Relaxed structures: I4/mcm SrS2(100) on Fm-3m SrO(100)

3 cells of SrS2(100) on 10 of SrO(100), with [001] along [011]; the film is strained by −0.6% and −4.6% in the plane and +1.9% along its normal. The learned potential PET-MAD placed the film on the substrate, for up to three pairs of terminations. DFT then relaxed up to 6 Å on each side of the interface, with the rest of the substrate held and the rest of the film rigid, and the same atoms of each slab alone.

The interface (70 O, 72 S and 106 Sr atoms), relaxed in r2SCAN+rVV10:
248
Lattice="7.2816 0 0 0 18.2039 0 0 0 50.4" pbc="T T F"
Sr 0 0 7.53
Sr 3.64 0 7.53
Sr 0 3.641 7.53
Sr 3.64 3.641 7.53
Sr 0 7.282 7.53
Sr 3.64 7.282 7.53
Sr 0 10.922 7.53
Sr 3.64 10.922 7.53
Sr 0 14.563 7.53
Sr 3.64 14.563 7.53
O 1.819 1.816 7.601
O 5.46 1.816 7.601
O 1.819 5.457 7.601
O 5.46 5.457 7.601
O 1.819 9.098 7.601
O 5.46 9.098 7.601
O 1.819 12.738 7.601
O 5.46 12.738 7.601
O 1.819 16.379 7.601
O 5.46 16.379 7.601
O 3.639 0.001 10.081
O 7.28 0.001 10.081
Sr 1.821 1.822 10.08
Sr 5.462 1.822 10.08
O 3.639 3.642 10.081
O 7.28 3.642 10.081
Sr 1.821 5.463 10.08
Sr 5.462 5.463 10.08
O 3.639 7.283 10.081
O 7.28 7.283 10.081
Sr 1.821 9.104 10.08
Sr 5.462 9.104 10.08
O 3.639 10.924 10.081
O 7.28 10.924 10.081
Sr 1.821 12.744 10.08
Sr 5.462 12.744 10.08
O 3.639 14.565 10.081
O 7.28 14.565 10.081
Sr 1.821 16.385 10.08
Sr 5.462 16.385 10.08
Sr 0 0 12.662
Sr 3.641 0 12.662
O 1.82 1.82 12.662
O 5.461 1.82 12.662
Sr 0 3.641 12.662
Sr 3.641 3.641 12.662
O 1.82 5.461 12.662
O 5.461 5.461 12.662
Sr 0 7.282 12.662
Sr 3.641 7.282 12.662
O 1.82 9.102 12.662
O 5.461 9.102 12.662
Sr 0 10.922 12.662
Sr 3.641 10.922 12.662
O 1.82 12.743 12.662
O 5.461 12.743 12.662
Sr 0 14.563 12.662
Sr 3.641 14.563 12.662
O 1.82 16.384 12.662
O 5.461 16.384 12.662
O 0 0 15.236
O 3.641 0 15.236
Sr 1.82 1.82 15.236
Sr 5.461 1.82 15.236
O 0 3.641 15.236
O 3.641 3.641 15.236
Sr 1.82 5.461 15.236
Sr 5.461 5.461 15.236
O 0 7.282 15.236
O 3.641 7.282 15.236
Sr 1.82 9.102 15.236
Sr 5.461 9.102 15.236
O 0 10.922 15.236
O 3.641 10.922 15.236
Sr 1.82 12.743 15.236
Sr 5.461 12.743 15.236
O 0 14.563 15.236
O 3.641 14.563 15.236
Sr 1.82 16.384 15.236
Sr 5.461 16.384 15.236
Sr 0 0 17.81
Sr 3.641 0 17.81
O 1.82 1.82 17.81
O 5.461 1.82 17.81
Sr 0 3.641 17.81
Sr 3.641 3.641 17.81
O 1.82 5.461 17.81
O 5.461 5.461 17.81
Sr 0 7.282 17.81
Sr 3.641 7.282 17.81
O 1.82 9.102 17.81
O 5.461 9.102 17.81
Sr 0 10.922 17.81
Sr 3.641 10.922 17.81
O 1.82 12.743 17.81
O 5.461 12.743 17.81
Sr 0 14.563 17.81
Sr 3.641 14.563 17.81
O 1.82 16.384 17.81
O 5.461 16.384 17.81
Sr 1.827 1.792 20.349
Sr 1.814 12.763 20.347
Sr 5.467 12.763 20.346
Sr 5.455 1.792 20.351
O 0.002 3.636 20.373
O 3.642 3.629 20.368
Sr 1.824 5.465 20.393
Sr 5.467 5.464 20.391
O 0.005 7.282 20.426
O 3.646 7.284 20.421
Sr 1.826 9.097 20.401
Sr 5.465 9.097 20.403
O 0.001 10.924 20.369
O 3.643 10.919 20.381
O 3.638 14.634 20.404
Sr 1.819 16.381 20.394
Sr 5.46 16.379 20.395
O 7.28 18.127 20.408
O 0 14.63 20.469
O 3.641 18.131 20.471
O 1.791 1.793 22.73
O 5.484 1.798 22.737
O 1.839 12.757 22.727
O 5.433 12.764 22.721
Sr 0.001 3.586 22.853
Sr 3.643 3.584 22.861
O 1.845 5.377 22.911
O 5.452 5.374 22.901
O 1.812 9.18 22.94
Sr 0.001 10.974 22.869
Sr 3.641 10.984 22.871
Sr 7.28 0.059 22.994
Sr 3.667 7.245 23.006
Sr 0.026 7.298 23.015
O 5.483 9.178 22.953
Sr 3.637 14.493 22.984
Sr 3.638 0.15 23.162
Sr 7.277 14.392 23.152
O 1.818 16.371 23.6
O 5.455 16.36 23.598
S 3.537 2.12 25.683
S 7.187 12.307 25.68
S 7.128 6.423 25.832
S 3.561 13.986 25.844
S 7.2 0.455 25.862
S 3.493 7.967 25.852
Sr 1.765 16.34 26.096
Sr 5.401 16.319 26.096
Sr 1.75 4.296 26.617
Sr 5.397 10.108 26.572
Sr 1.727 10.164 26.611
Sr 5.369 4.235 26.651
S 3.577 0.462 26.995
S 7.215 13.978 26.971
S 7.224 2.016 27.228
S 3.586 12.398 27.183
S 3.573 6.499 27.338
S 7.209 7.895 27.321
S 3.573 15.671 28.612
S 7.213 16.947 28.619
S 7.196 10.971 28.82
S 3.554 3.435 28.85
S 7.209 4.882 28.908
S 3.57 9.544 28.882
Sr 1.751 1.046 29.486
Sr 5.394 1.051 29.491
Sr 1.754 13.358 29.465
Sr 5.39 13.361 29.472
Sr 1.751 7.213 29.63
Sr 5.391 7.215 29.638
S 7.216 9.527 30.343
S 7.218 15.616 30.265
S 3.572 16.992 30.267
S 7.218 3.372 30.363
S 3.566 4.897 30.355
S 3.569 11.041 30.352
S 7.224 0.405 31.901
S 3.561 1.871 31.905
S 7.224 6.473 31.901
S 3.561 7.939 31.905
S 7.224 12.541 31.901
S 3.561 14.007 31.905
Sr 5.393 4.172 32.641
Sr 5.393 10.24 32.641
Sr 5.393 16.308 32.641
Sr 1.752 4.174 32.663
Sr 1.752 10.242 32.663
Sr 1.752 16.31 32.663
S 3.59 0.401 33.402
S 7.202 1.872 33.402
S 3.59 6.469 33.402
S 7.202 7.94 33.402
S 3.59 12.537 33.402
S 7.202 14.008 33.402
S 3.583 3.439 35.011
S 7.202 4.906 35.014
S 3.583 9.507 35.011
S 7.202 10.973 35.014
S 3.583 15.575 35.011
S 7.202 17.041 35.014
Sr 1.752 1.138 35.751
Sr 5.392 1.14 35.773
Sr 1.752 7.206 35.751
Sr 5.392 7.208 35.773
Sr 1.752 13.274 35.751
Sr 5.392 13.276 35.773
S 7.23 3.435 36.512
S 3.561 4.906 36.512
S 7.23 9.503 36.512
S 3.561 10.974 36.512
S 7.23 15.571 36.512
S 3.561 17.042 36.512
S 7.218 0.378 38.086
S 3.57 1.898 38.091
S 7.218 6.446 38.086
S 3.57 7.966 38.091
S 7.218 12.514 38.086
S 3.57 14.034 38.091
Sr 1.751 4.171 38.899
Sr 5.394 4.172 38.888
Sr 1.751 10.239 38.899
Sr 5.394 10.24 38.888
Sr 1.751 16.307 38.899
Sr 5.394 16.308 38.888
S 3.575 0.438 39.601
S 7.214 1.833 39.601
S 3.575 6.506 39.601
S 7.214 7.901 39.601
S 3.575 12.574 39.601
S 7.214 13.969 39.601
S 3.575 3.527 41.313
S 7.211 4.815 41.316
S 3.575 9.595 41.313
S 7.211 10.883 41.316
S 3.575 15.663 41.313
S 7.211 16.951 41.316
Sr 1.753 1.139 41.875
Sr 5.391 1.131 41.875
Sr 1.753 7.207 41.875
Sr 5.391 7.199 41.875
Sr 1.753 13.274 41.875
Sr 5.391 13.267 41.875
S 7.211 3.322 42.803
S 3.571 5.014 42.807
S 7.211 9.39 42.803
S 3.571 11.082 42.807
S 7.211 15.458 42.803
S 3.571 17.15 42.807

The strained slab of I4/mcm SrS2(100) alone (72 S and 36 Sr atoms), relaxed in r2SCAN+rVV10:
108
Lattice="7.2816 0 0 0 18.2039 0 0 0 30.24" pbc="T T F"
S 7.216 0.261 6.543
S 3.576 1.989 6.542
S 7.215 6.329 6.543
S 3.576 8.057 6.542
S 7.215 12.397 6.543
S 3.576 14.125 6.543
Sr 1.755 4.159 7.473
Sr 5.396 4.158 7.474
Sr 1.755 10.227 7.473
Sr 5.396 10.227 7.474
Sr 1.755 16.295 7.473
Sr 5.396 16.295 7.474
S 3.577 0.476 8.02
S 7.215 1.774 8.02
S 3.576 6.544 8.02
S 7.215 7.842 8.02
S 3.576 12.612 8.02
S 7.215 13.91 8.02
S 3.576 3.464 9.731
S 7.217 4.854 9.731
S 3.576 9.532 9.731
S 7.216 10.922 9.731
S 3.576 15.6 9.731
S 7.217 16.99 9.731
Sr 1.756 1.125 10.423
Sr 5.396 1.126 10.43
Sr 1.756 7.193 10.423
Sr 5.396 7.194 10.43
Sr 1.756 13.261 10.423
Sr 5.396 13.262 10.43
S 7.221 3.395 11.239
S 3.573 4.922 11.239
S 7.221 9.463 11.239
S 3.572 10.991 11.239
S 7.222 15.531 11.239
S 3.573 17.058 11.239
S 7.228 0.392 12.811
S 3.565 1.859 12.815
S 7.228 6.46 12.811
S 3.565 7.927 12.815
S 7.228 12.528 12.811
S 3.565 13.995 12.815
Sr 1.756 4.161 13.573
Sr 5.397 4.159 13.551
Sr 1.756 10.229 13.573
Sr 5.397 10.227 13.551
Sr 1.756 16.297 13.573
Sr 5.397 16.295 13.551
S 3.594 0.388 14.313
S 7.206 1.859 14.313
S 3.594 6.456 14.313
S 7.206 7.927 14.313
S 3.594 12.524 14.313
S 7.206 13.995 14.313
S 3.587 3.426 15.921
S 7.206 4.893 15.925
S 3.587 9.494 15.921
S 7.206 10.961 15.925
S 3.587 15.562 15.921
S 7.206 17.029 15.925
Sr 1.756 1.125 16.661
Sr 5.397 1.127 16.683
Sr 1.756 7.193 16.661
Sr 5.397 7.195 16.683
Sr 1.756 13.261 16.661
Sr 5.397 13.263 16.683
S 7.235 3.422 17.422
S 3.565 4.893 17.422
S 7.235 9.49 17.422
S 3.565 10.961 17.422
S 7.235 15.558 17.422
S 3.565 17.029 17.422
S 7.223 0.365 18.996
S 3.574 1.886 19.001
S 7.223 6.433 18.996
S 3.574 7.954 19.001
S 7.223 12.501 18.996
S 3.574 14.021 19.001
Sr 1.755 4.158 19.809
Sr 5.399 4.159 19.799
Sr 1.755 10.226 19.809
Sr 5.399 10.227 19.799
Sr 1.755 16.294 19.809
Sr 5.399 16.295 19.799
S 3.579 0.425 20.511
S 7.218 1.82 20.511
S 3.579 6.493 20.511
S 7.218 7.888 20.511
S 3.579 12.561 20.511
S 7.218 13.956 20.511
S 3.579 3.514 22.224
S 7.216 4.802 22.227
S 3.579 9.582 22.224
S 7.216 10.87 22.227
S 3.579 15.65 22.224
S 7.216 16.938 22.227
Sr 1.757 1.126 22.785
Sr 5.396 1.118 22.785
Sr 1.757 7.194 22.785
Sr 5.396 7.186 22.785
Sr 1.757 13.262 22.785
Sr 5.396 13.254 22.785
S 7.215 3.31 23.714
S 3.575 5.002 23.718
S 7.215 9.378 23.714
S 3.575 11.07 23.718
S 7.215 15.445 23.714
S 3.575 17.138 23.718
